Relaxed point defects in AsGaTiO6 (P321)

Each is one defect in a periodic cell, named by the atoms that it adds and removes. Nearby atoms may have rearranged, and its site needn't be the most stable one. Unless it was free, the lattice is the bulk crystal's, which may come from another functional.

One interstitial F atom (As9FGa9O54Ti9, charge -1), loosely relaxed in r2SCAN:
82
Lattice="8.2677 0 -4.4603 -4.1339 7.1601 -4.4603 4.1339 7.1601 4.4603" pbc="T T T"
Ti 5.386 4.981 -6.712
Ti 1.785 7.272 -6.61
Ti 5.353 9.259 -6.485
O 3.676 8.348 -5.774
O 4.134 3.892 -5.728
O 1.278 8.879 -5.694
O 6.888 4.153 -5.63
O 0.179 6.352 -5.598
O 5.418 11.107 -5.64
O 5.488 6.482 -5.453
O 2.792 6.169 -5.428
Ga 2.571 4.463 -4.5
As 4.07 7.043 -4.47
Ga -1.117 7.222 -4.456
F 5.24 9.115 -4.458
Ga 2.584 9.806 -4.487
Ga 6.776 2.64 -4.439
Ga 7.156 7.112 -4.445
Ga 6.766 11.787 -4.429
O 6.903 0.837 -3.596
O 3.939 5.512 -3.502
O 2.902 8.019 -3.482
O -2.798 7.904 -3.429
O 8.194 12.856 -3.444
O 2.733 3.008 -3.302
O 5.401 3.329 -3.285
O 0.194 8.049 -3.317
O 8.415 8.033 -3.318
O 6.914 10.231 -3.273
O 1.238 10.484 -3.293
O 1.319 5.526 -3.188
O 7.031 5.495 -3.241
O -1.31 5.592 -3.173
O 5.42 7.356 -3.175
O 4.015 10.504 -3.153
O 5.488 12.742 -3.162
O 8.282 3.196 -3.133
Ti 5.33 9.285 -2.443
As 4.142 2.459 -2.309
Ti 5.378 5.191 -2.3
As 8.266 9.536 -2.293
As 0.014 9.572 -2.321
Ti 1.254 2.173 -2.213
As 0.01 4.79 -2.16
As 8.292 4.757 -2.168
Ti 1.661 7.172 -2.231
Ti 9.933 7.155 -2.247
Ti 1.25 12.207 -2.208
As 4.153 12.012 -2.131
O 2.825 1.662 -1.252
O 4.116 3.984 -1.298
O -1.208 8.711 -1.308
O 1.386 8.836 -1.304
O 6.924 8.757 -1.324
O 9.597 8.802 -1.287
O -0.008 11.09 -1.256
O 1.252 3.912 -1.167
O 6.895 4.168 -1.179
O 0.168 6.309 -1.173
O 8.428 6.313 -1.198
O 5.347 11.003 -1.212
O 2.739 11.367 -1.133
O -0.069 1.554 -0.998
O 11.169 6.349 -1.019
O 2.901 6.361 -1.018
O 4.108 8.679 -1.034
O 1.369 13.682 -0.969
O 5.543 6.405 -0.86
As 0.014 0.051 0.006
Ga 2.668 4.546 0.005
As 4.16 7.19 0.001
Ga 7.184 7.21 0.018
Ga 2.67 9.79 -0.029
O 4.041 5.683 1.025
O 5.484 7.894 1.012
O 2.863 8.018 0.967
O 2.737 3.02 1.203
O 1.352 5.521 1.249
O 8.438 8.076 1.203
O 1.258 10.439 1.165
O 6.965 5.635 1.316
O 4.116 10.434 1.266

One interstitial F atom (As9FGa9O54Ti9, charge +1), loosely relaxed in r2SCAN:
82
Lattice="8.2677 0 -4.4603 -4.1339 7.1601 -4.4603 4.1339 7.1601 4.4603" pbc="T T T"
Ti 5.419 5.007 -6.72
Ti 1.651 7.171 -6.701
Ti 5.367 9.49 -6.539
O 4.085 3.973 -5.766
O 1.327 8.829 -5.749
O 6.948 8.763 -5.735
O 6.893 4.147 -5.598
O 0.16 6.294 -5.631
O 5.348 11.118 -5.596
O 4.037 8.697 -5.454
O 2.822 6.363 -5.443
O 5.434 6.468 -5.418
Ga -1.014 7.346 -4.639
Ga 6.746 2.616 -4.45
Ga 2.619 4.565 -4.474
As 4.109 7.171 -4.453
Ga 7.098 7.169 -4.484
Ga 2.596 9.79 -4.465
Ga 6.767 11.741 -4.423
O 6.955 0.834 -3.506
O 5.457 7.88 -3.463
O 2.842 8.01 -3.463
F -2.954 8.133 -3.49
O 8.167 12.868 -3.479
O -1.149 5.11 -3.363
O 4.015 5.664 -3.448
O 2.731 3.03 -3.294
O 5.365 3.308 -3.313
O 8.375 8.049 -3.304
O 0.189 8.098 -3.324
O 6.853 10.199 -3.295
O 1.229 10.481 -3.283
O 8.214 3.289 -3.161
O 6.92 5.598 -3.207
O 4.092 10.425 -3.208
O 5.45 12.691 -3.198
O 1.361 5.481 -3.144
O -1.693 6.394 -3.109
Ti 1.241 2.093 -2.263
As 4.144 2.428 -2.337
Ti 1.63 7.164 -2.257
Ti 9.847 7.198 -2.282
As 0.008 9.573 -2.29
As 8.238 9.577 -2.298
As 8.204 4.83 -2.179
Ti 5.339 5.049 -2.231
Ti 5.352 9.326 -2.235
As 4.122 11.938 -2.174
Ti 1.24 12.195 -2.22
As 0.108 4.688 -2.042
O 2.846 1.672 -1.265
O 4.111 3.933 -1.275
O 1.319 8.812 -1.262
O 6.941 8.797 -1.265
O 9.568 8.83 -1.276
O 6.85 4.18 -1.168
O 0.107 6.284 -1.21
O 8.379 6.329 -1.185
O -0.026 11.096 -1.246
O 5.35 11.061 -1.172
O 2.719 11.296 -1.204
O 1.291 3.83 -1.087
O 11.071 6.306 -1.05
O -0.127 1.523 -1.015
O 2.831 6.346 -0.989
O 5.463 6.501 -1.006
O 4.038 8.694 -0.989
O 1.335 13.743 -0.988
As 12.279 7.146 -0.098
Ga 2.669 4.564 0.033
As 4.105 7.17 -0.016
Ga 7.132 7.187 -0.014
Ga 2.603 9.758 -0.02
O 4.054 5.663 0.994
O 5.481 7.841 0.982
O 2.843 7.995 0.991
O 2.738 3.048 1.213
O 8.394 8.041 1.178
O 1.225 10.441 1.169
O 1.294 5.535 1.26
O 6.945 5.595 1.285
O 4.15 10.338 1.317

One interstitial F atom (As9FGa9O54Ti9, charge +3), loosely relaxed in r2SCAN:
82
Lattice="8.2677 0 -4.4603 -4.1339 7.1601 -4.4603 4.1339 7.1601 4.4603" pbc="T T T"
Ti 1.73 7.22 -6.733
Ti 5.423 9.291 -6.712
Ti 5.307 4.953 -6.631
O 4.098 3.86 -5.761
O 7.01 8.738 -5.756
O 1.307 8.802 -5.795
O 6.879 4.136 -5.718
O 0.195 6.318 -5.599
O 5.404 11.003 -5.647
O 2.89 6.3 -5.515
O 5.512 6.448 -5.508
O 4.052 8.654 -5.505
Ga -1.104 7.343 -4.553
Ga 2.528 9.697 -4.592
Ga 6.78 2.597 -4.511
Ga 2.651 4.538 -4.469
Ga 7.171 7.112 -4.515
As 4.145 7.157 -4.503
Ga 6.833 11.669 -4.515
O 7.026 0.808 -3.498
O 4.069 5.643 -3.512
O -2.744 7.841 -3.53
O 5.502 7.841 -3.513
O 2.863 7.991 -3.524
O 8.278 12.781 -3.541
O 2.721 2.969 -3.372
O 5.383 3.249 -3.373
O -1.265 5.534 -3.396
O 0.201 8.038 -3.346
O 8.443 7.962 -3.339
O 6.894 10.137 -3.317
O 5.524 12.689 -3.259
O 8.267 3.202 -3.224
O 1.353 5.43 -3.237
O 6.99 5.512 -3.249
O 1.356 10.425 -3.238
F 4.107 10.382 -3.218
O 2.882 12.606 -3.106
As 4.116 2.388 -2.408
As 8.298 9.472 -2.364
Ti 1.217 1.99 -2.279
Ti 5.407 4.965 -2.313
Ti 1.665 7.105 -2.321
As 0.053 9.523 -2.316
Ti 1.146 12.24 -2.341
As 0.093 4.642 -2.163
As 8.287 4.711 -2.202
Ti 9.908 7.072 -2.22
Ti 5.472 9.206 -2.204
As 4.308 12.071 -2.166
O 2.844 1.629 -1.339
O 4.122 3.886 -1.347
O 0.088 6.235 -1.335
O 1.36 8.727 -1.283
O 6.986 8.695 -1.304
O 9.6 8.751 -1.305
O 5.422 11.018 -1.268
O 0.045 11.067 -1.302
O 1.271 3.785 -1.188
O 6.891 4.101 -1.204
O 8.423 6.232 -1.198
O 2.85 6.296 -1.054
O 5.515 6.414 -1.069
O -0.13 1.546 -1.014
O 11.152 6.29 -1.019
O 4.071 8.636 -1.044
O 2.986 11.113 -0.944
O 2.27 12.003 -0.257
Ga 2.633 4.476 -0.061
As 4.163 7.091 -0.109
Ga 7.182 7.102 -0.036
Ga 2.561 9.463 0.106
O 4.065 5.556 0.884
O 5.536 7.76 0.886
O 2.945 7.843 1.007
O 8.426 7.979 1.136
O 2.802 2.989 1.151
O 1.352 5.46 1.229
O 1.255 10.355 1.161
O 4.119 10.32 1.254
O 5.428 6.68 3.237
As 4.154 7.164 4.409

One interstitial F atom (As9FGa9O54Ti9, atomic moments summing to 0.9 μB), relaxed in r2SCAN:
82
Lattice="8.2677 0 -4.4603 -4.1339 7.1601 -4.4603 4.1339 7.1601 4.4603" pbc="T T T"
Ti 5.359 5.036 -6.718
Ti 1.74 7.16 -6.697
F 3.543 8.182 -6.698
Ti 5.328 9.237 -6.703
O 4.104 3.933 -5.763
O 6.861 4.152 -5.658
O 6.942 8.724 -5.743
O 1.35 8.787 -5.705
O 5.393 11.035 -5.671
O 0.192 6.307 -5.636
O 2.861 6.327 -5.363
O 5.464 6.494 -5.44
O 4.337 8.839 -5.02
Ga 6.749 2.618 -4.528
Ga 7.139 7.139 -4.451
Ga -1.103 7.172 -4.488
Ga 6.76 11.702 -4.494
Ga 2.638 4.55 -4.448
Ga 2.636 9.765 -4.402
As 4.162 7.118 -4.337
O 6.706 0.672 -3.915
O -2.773 7.846 -3.562
O 8.161 12.844 -3.497
O 4.072 5.583 -3.423
O 2.856 7.957 -3.41
O 2.773 3.014 -3.294
O 5.406 3.241 -3.284
O 5.538 7.727 -3.318
O 0.149 8.012 -3.284
O 8.407 8.024 -3.311
O 6.863 10.17 -3.313
O 1.236 10.406 -3.28
O 8.25 3.229 -3.226
O 1.327 5.507 -3.184
O 6.977 5.516 -3.192
O -1.315 5.573 -3.197
O 5.502 12.663 -3.174
O 4.109 10.427 -3.135
Ti 1.275 2.171 -2.268
As 4.159 2.36 -2.296
Ti 9.9 7.152 -2.255
As -0.026 9.521 -2.293
As 8.262 9.559 -2.336
Ti 1.257 12.125 -2.254
As 8.29 4.748 -2.18
As -0.006 4.769 -2.174
Ti 5.413 4.971 -2.194
Ti 1.627 7.143 -2.196
Ti 5.386 9.31 -2.208
As 4.159 11.948 -2.136
O 2.837 1.6 -1.276
O 4.128 3.88 -1.258
O 1.323 8.795 -1.257
O 6.975 8.773 -1.266
O 9.593 8.836 -1.34
O -0.022 11.04 -1.272
O 1.241 3.88 -1.185
O 6.908 4.101 -1.166
O 11.203 6.238 -1.156
O 0.134 6.277 -1.165
O 8.433 6.28 -1.179
O 2.756 11.307 -1.158
O -0.05 1.518 -1.055
O 5.396 11.04 -1.149
O 2.869 6.316 -0.998
O 5.509 6.432 -0.97
O 4.067 8.659 -0.992
O 1.393 13.601 -1.044
Ga 2.632 4.527 0
As 4.143 7.138 -0.001
Ga 7.161 7.146 0.006
Ga 2.629 9.759 -0.008
O 4.081 5.608 0.968
O 5.49 7.847 0.986
O 2.858 7.965 0.981
O 1.231 10.462 1.138
O 2.719 2.986 1.176
O 1.332 5.511 1.235
O 8.421 8.005 1.191
O 6.979 5.547 1.271
O 4.103 10.408 1.253
As 4.152 7.126 4.324

One interstitial F atom (As9FGa9O54Ti9, charge +2, atomic moments summing to 0.9 μB), loosely relaxed in r2SCAN:
82
Lattice="8.2677 0 -4.4603 -4.1339 7.1601 -4.4603 4.1339 7.1601 4.4603" pbc="T T T"
Ti 5.373 4.996 -6.688
Ti 1.726 7.205 -6.722
Ti 5.412 9.29 -6.718
O 4.121 3.884 -5.768
O 6.996 8.726 -5.766
O 1.308 8.787 -5.784
O 6.883 4.139 -5.686
O 5.401 11.007 -5.652
O 0.19 6.282 -5.623
O 2.882 6.308 -5.501
O 5.503 6.457 -5.486
O 4.053 8.653 -5.497
Ga 2.528 9.677 -4.591
Ga 6.771 2.614 -4.509
Ga 2.666 4.542 -4.468
Ga 7.179 7.119 -4.507
Ga -1.129 7.224 -4.504
As 4.149 7.155 -4.49
Ga 6.838 11.667 -4.523
O 8.271 12.779 -3.558
O 7.015 0.808 -3.491
O 4.076 5.637 -3.501
O -2.771 7.843 -3.52
O 5.509 7.835 -3.497
O 2.871 7.987 -3.511
O 2.726 2.977 -3.358
O 5.379 3.24 -3.343
O 0.192 8.016 -3.339
O 8.436 7.986 -3.318
O 6.902 10.141 -3.318
O 1.32 10.416 -3.276
F 4.172 10.36 -3.291
O 5.536 12.679 -3.269
O 8.259 3.207 -3.223
O 1.36 5.463 -3.239
O 6.982 5.515 -3.231
O -1.264 5.616 -3.187
O 2.895 12.599 -3.151
As 4.104 2.376 -2.383
Ti 1.218 2.052 -2.256
Ti 5.4 4.96 -2.29
Ti 1.667 7.113 -2.278
As 0.034 9.509 -2.334
As 8.31 9.517 -2.349
Ti 1.183 12.21 -2.31
As 0.035 4.718 -2.198
As 8.282 4.713 -2.195
Ti 9.891 7.09 -2.226
Ti 5.483 9.204 -2.195
As 4.314 12.038 -2.203
O 2.837 1.594 -1.321
O 4.114 3.876 -1.325
O 1.357 8.749 -1.282
O 6.994 8.707 -1.289
O 9.605 8.766 -1.298
O 5.433 11.016 -1.269
O -0.01 11.052 -1.339
O 1.251 3.823 -1.224
O 6.889 4.09 -1.199
O 0.183 6.248 -1.219
O 8.416 6.237 -1.194
O 3.005 10.95 -1.209
O -0.136 1.56 -1.007
O 2.882 6.289 -1.041
O 11.127 6.31 -1.018
O 5.532 6.403 -1.036
O 4.089 8.618 -1.04
O 2.26 11.89 -0.573
Ga 2.615 4.492 -0.062
As 4.176 7.089 -0.076
Ga 7.173 7.104 -0.02
Ga 2.598 9.5 0.117
O 4.064 5.582 0.924
O 5.531 7.791 0.91
O 2.926 7.863 0.999
O 2.779 2.98 1.131
O 8.426 7.977 1.147
O 1.267 10.377 1.149
O 1.349 5.464 1.239
O 4.104 10.353 1.228
O 5.413 6.672 3.265
As 4.138 7.167 4.405
